Relaxed crystal structures

Cu2AlO4 (Fd-3m), relaxed in r2SCAN:
{"group": "Fd-3m", "origin": 2, "cell": {"a": 8.152}, "sites": [["Al", "8a", 0.125, 0.125, 0.125], ["Cu", "16d", 0.5, 0.5, 0.5], ["O", "32e", 0.2521, 0.2521, 0.2521]]}

Zn3Al3O8 (R-3m), relaxed in r2SCAN:
{"group": "R-3m", "cell": {"a": 5.734, "c": 14.306}, "sites": [["Zn", "3a", 0, 0, 0], ["Zn", "6c", 0, 0, 0.3734], ["Al", "9d", 0.5, 0, 0.5], ["O", "6c", 0, 0, 0.2367], ["O", "18h", 0.1527, -0.1527, 0.0938]]}

Ag3AlO4 (P-43n), relaxed in r2SCAN:
{"group": "P-43n", "cell": {"a": 5.9}, "sites": [["Al", "2a", 0, 0, 0], ["Ag", "6d", 0.25, 0, 0.5], ["O", "8e", 0.1745, 0.1745, 0.1745]]}

La15Al16O48 (R32), relaxed in r2SCAN:
{"group": "R32", "cell": {"a": 10.709, "c": 26.225}, "sites": [["La", "3b", 0, 0, 0.5], ["La", "9d", 0.5003, 0, 0], ["La", "9e", 0.5001, 0, 0.5], ["La", "6c", 0, 0, 0.25], ["La", "18f", 0.5041, 0.0082, 0.252], ["Al", "6c", 0, 0, 0.1233], ["Al", "6c", 0, 0, 0.3753], ["Al", "18f", 0.4993, -0.0009, 0.1251], ["Al", "18f", 0.5023, 0.0046, 0.3744], ["O", "9d", 0.2611, 0, 0], ["O", "9d", 0.7448, 0, 0], ["O", "18f", 0.2542, 0.5006, -0.0002], ["O", "9e", 0.2548, 0, 0.5], ["O", "9e", 0.7545, 0, 0.5], ["O", "18f", 0.254, 0.5003, 0.4997], ["O", "18f", 0.2453, 0.0001, 0.25], ["O", "18f", 0.7463, -0.0004, 0.2499], ["O", "18f", 0.2449, 0.4999, 0.25], ["O", "18f", 0.7493, 0.5055, 0.2472]]}

Nd15Al16O48 (R32), relaxed in r2SCAN:
{"group": "R32", "cell": {"a": 10.657, "c": 25.83}, "sites": [["Nd", "3b", 0, 0, 0.5], ["Nd", "9d", 0.4988, 0, 0], ["Nd", "9e", 0.5009, 0, 0.5], ["Nd", "6c", 0, 0, 0.2491], ["Nd", "18f", 0.5033, 0.0074, 0.2507], ["Al", "6c", 0, 0, 0.1232], ["Al", "6c", 0, 0, 0.3758], ["Al", "18f", 0.4982, -0.0014, 0.1249], ["Al", "18f", 0.5003, 0.0033, 0.3752], ["O", "9d", 0.2736, 0, 0], ["O", "9d", 0.7634, 0, 0], ["O", "18f", 0.2729, 0.4995, 0.0001], ["O", "9e", 0.2743, 0, 0.5], ["O", "9e", 0.7731, 0, 0.5], ["O", "18f", 0.2717, 0.5001, 0.4991], ["O", "18f", 0.227, 0.0002, 0.2505], ["O", "18f", 0.7261, -0.002, 0.2507], ["O", "18f", 0.2237, 0.5003, 0.2499], ["O", "18f", 0.7341, 0.5066, 0.2468]]}

La11Al12O35 (Amm2), relaxed in r2SCAN:
{"group": "Amm2", "cell": {"a": 11.383, "b": 10.7, "c": 10.689}, "sites": [["La", "2a", 0, 0, 0.51], ["La", "4d", 0, 0.2613, 0.258], ["La", "4c", 0.3284, 0, 0.0014], ["La", "4c", 0.3328, 0, 0.5074], ["La", "8f", 0.3336, 0.252, 0.2543], ["Al", "4c", 0.1818, 0, 0.2508], ["Al", "4c", 0.1653, 0, 0.7581], ["Al", "8f", 0.1606, 0.2441, 0.0066], ["Al", "2b", 0.5, 0, 0.2551], ["Al", "2b", 0.5, 0, 0.7559], ["Al", "4e", 0.5, 0.2497, 0.0034], ["O", "2a", 0, 0, 0.7436], ["O", "4d", 0, 0.2579, 0.0121], ["O", "4c", 0.3376, 0, 0.2604], ["O", "4c", 0.3345, 0, 0.7559], ["O", "8f", 0.3308, 0.2524, 0.0011], ["O", "8f", 0.1707, 0.1256, 0.1357], ["O", "8f", 0.1516, 0.1195, 0.3734], ["O", "8f", 0.1711, 0.124, 0.6281], ["O", "8f", 0.1715, 0.1304, 0.8743], ["O", "4e", 0.5, 0.1252, 0.1284], ["O", "4e", 0.5, 0.1258, 0.38], ["O", "4e", 0.5, 0.1248, 0.6294], ["O", "4e", 0.5, 0.1247, 0.8798]]}

Li15Al16O32 (R-3m), relaxed in r2SCAN:
{"group": "R-3m", "cell": {"a": 11.208, "c": 14.135}, "sites": [["Li", "9e", 0.5, 0, 0], ["Li", "18f", 0.242, 0, 0], ["Li", "18h", 0.2496, -0.2496, -0.0009], ["Al", "3b", 0, 0, 0.5], ["Al", "9d", 0.5, 0, 0.5], ["Al", "18g", 0.2505, 0, 0.5], ["Al", "18h", 0.2508, -0.2508, 0.502], ["O", "6c", 0, 0, 0.238], ["O", "18h", 0.5001, -0.5001, 0.2389], ["O", "36i", 0.2496, -0.0009, 0.2384], ["O", "18h", 0.25, -0.25, 0.2382], ["O", "18h", -0.2482, 0.2482, 0.2363]]}

Li12Al13O26 (R-3), relaxed in r2SCAN:
{"group": "R-3", "cell": {"a": 10.107, "c": 14.134}, "sites": [["Li", "18f", 0.0751, 0.2976, -0.0004], ["Li", "18f", 0.1536, 0.6152, -0.0003], ["Al", "3b", 0, 0, 0.5], ["Al", "18f", 0.0755, 0.3068, 0.4992], ["Al", "18f", 0.1554, 0.6161, 0.5017], ["O", "6c", 0, 0, 0.2382], ["O", "18f", 0.0774, 0.308, 0.2385], ["O", "18f", 0.9218, 0.6908, 0.239], ["O", "18f", 0.1544, 0.6153, 0.2384], ["O", "18f", 0.8503, 0.3854, 0.2357]]}

Li6Al7O14 (R-3), relaxed in r2SCAN:
{"group": "R-3", "cell": {"a": 7.429, "c": 14.104}, "sites": [["Li", "18f", 0.1399, 0.4208, -0.0007], ["Al", "3b", 0, 0, 0.5], ["Al", "18f", 0.1465, 0.4303, 0.5027], ["O", "6c", 0, 0, 0.2365], ["O", "18f", 0.1421, 0.4299, 0.2387], ["O", "18f", 0.862, 0.5781, 0.2366]]}

Li12Al13O26 (P-1), relaxed in r2SCAN:
{"group": "P-1", "cell": {"a": 10.107, "b": 10.106, "c": 4.981, "alpha": 108.17, "beta": 76.48, "gamma": 119.99}, "sites": [["Li", "2i", 0.2235, 0.9263, 0.0033], ["Li", "2i", 0.4616, 0.8463, 0.0023], ["Li", "2i", 0.7036, 0.7772, 0], ["Li", "2i", 0.9252, 0.7018, 0.0025], ["Li", "2i", 0.1529, 0.6163, 0.0045], ["Li", "2i", 0.3857, 0.5391, 0.0026], ["Al", "1g", 0, 0.5, 0.5], ["Al", "2i", 0.231, 0.4245, 0.5034], ["Al", "2i", 0.4608, 0.3457, 0.499], ["Al", "2i", 0.6922, 0.2685, 0.4973], ["Al", "2i", 0.9237, 0.1905, 0.4907], ["Al", "2i", 0.1513, 0.1137, 0.5001], ["Al", "2i", 0.385, 0.0384, 0.4979], ["O", "2i", 0.9625, 0.0936, 0.706], ["O", "2i", 0.1994, 0.016, 0.7092], ["O", "2i", 0.4256, 0.9382, 0.7162], ["O", "2i", 0.656, 0.8604, 0.7174], ["O", "2i", 0.8829, 0.7779, 0.7086], ["O", "2i", 0.117, 0.7079, 0.7185], ["O", "2i", 0.3482, 0.6308, 0.7182], ["O", "2i", 0.5784, 0.5521, 0.7134], ["O", "2i", 0.809, 0.4747, 0.7122], ["O", "2i", 0.0396, 0.4004, 0.7154], ["O", "2i", 0.2711, 0.3224, 0.7173], ["O", "2i", 0.5024, 0.2457, 0.7123], ["O", "2i", 0.7322, 0.1693, 0.7138]]}

Li12Al13O26 (P1), relaxed in r2SCAN:
{"group": "P1", "cell": {"a": 7.465, "b": 7.503, "c": 7.475, "alpha": 84.94, "beta": 84.87, "gamma": 85.2}, "sites": [["Li", "1a", -0.0377, -0.1143, -0.3429], ["Li", "1a", 0.2412, -0.3084, 0.1035], ["Li", "1a", -0.2849, 0.0739, 0.2358], ["Li", "1a", -0.0682, -0.2134, 0.3178], ["Li", "1a", -0.2218, 0.3046, -0.0574], ["Li", "1a", 0.3184, -0.0886, -0.2115], ["Li", "1a", 0.1706, 0.4619, 0.3919], ["Li", "1a", 0.4745, 0.3816, 0.1654], ["Li", "1a", 0.4045, 0.1483, 0.4674], ["Li", "1a", -0.1442, -0.4437, -0.3717], ["Li", "1a", -0.4509, -0.3837, -0.139], ["Li", "1a", -0.36, -0.1499, -0.4489], ["Al", "1a", 0.5148, 0.5013, 0.5122], ["Al", "1a", 0.2052, -0.4311, -0.2596], ["Al", "1a", -0.4143, -0.2676, 0.2065], ["Al", "1a", -0.2586, 0.1879, -0.4142], ["Al", "1a", -0.1808, 0.4273, 0.2818], ["Al", "1a", 0.4399, 0.2654, -0.1799], ["Al", "1a", 0.2789, -0.1888, 0.4455], ["Al", "1a", -0.3232, -0.0372, -0.104], ["Al", "1a", 0.0817, 0.211, -0.2881], ["Al", "1a", -0.1109, -0.3373, -0.0235], ["Al", "1a", 0.3541, 0.0322, 0.1285], ["Al", "1a", 0.0459, 0.1097, 0.3546], ["Al", "1a", 0.1251, 0.3426, 0.0518], ["O", "1a", 0.1001, -0.2472, -0.1312], ["O", "1a", -0.2177, -0.1464, 0.1007], ["O", "1a", -0.1323, 0.107, -0.2131], ["O", "1a", -0.0753, 0.2333, 0.1646], ["O", "1a", 0.229, 0.1461, -0.089], ["O", "1a", 0.1598, -0.0886, 0.2465], ["O", "1a", 0.2506, 0.2354, 0.2434], ["O", "1a", -0.2343, -0.2434, -0.2165], ["O", "1a", 0.3264, 0.4635, -0.0577], ["O", "1a", 0.4801, -0.0706, 0.3317], ["O", "1a", -0.0454, 0.3143, 0.4951], ["O", "1a", -0.305, -0.4701, 0.0831], ["O", "1a", -0.4536, 0.0662, -0.302], ["O", "1a", 0.0892, -0.3241, -0.4555], ["O", "1a", 0.1797, 0.0288, -0.4353], ["O", "1a", 0.0211, -0.4514, 0.1679], ["O", "1a", -0.4453, 0.1586, 0.0203], ["O", "1a", -0.1577, 0.0027, 0.4518], ["O", "1a", 0.0085, 0.4282, -0.1616], ["O", "1a", 0.4582, -0.1631, 0.0069], ["O", "1a", 0.4049, -0.3048, -0.3615], ["O", "1a", -0.2845, -0.376, 0.4063], ["O", "1a", -0.3704, 0.3935, -0.2892], ["O", "1a", -0.3795, 0.3042, 0.3903], ["O", "1a", 0.3017, 0.3632, -0.3788], ["O", "1a", 0.3889, -0.3953, 0.3157]]}
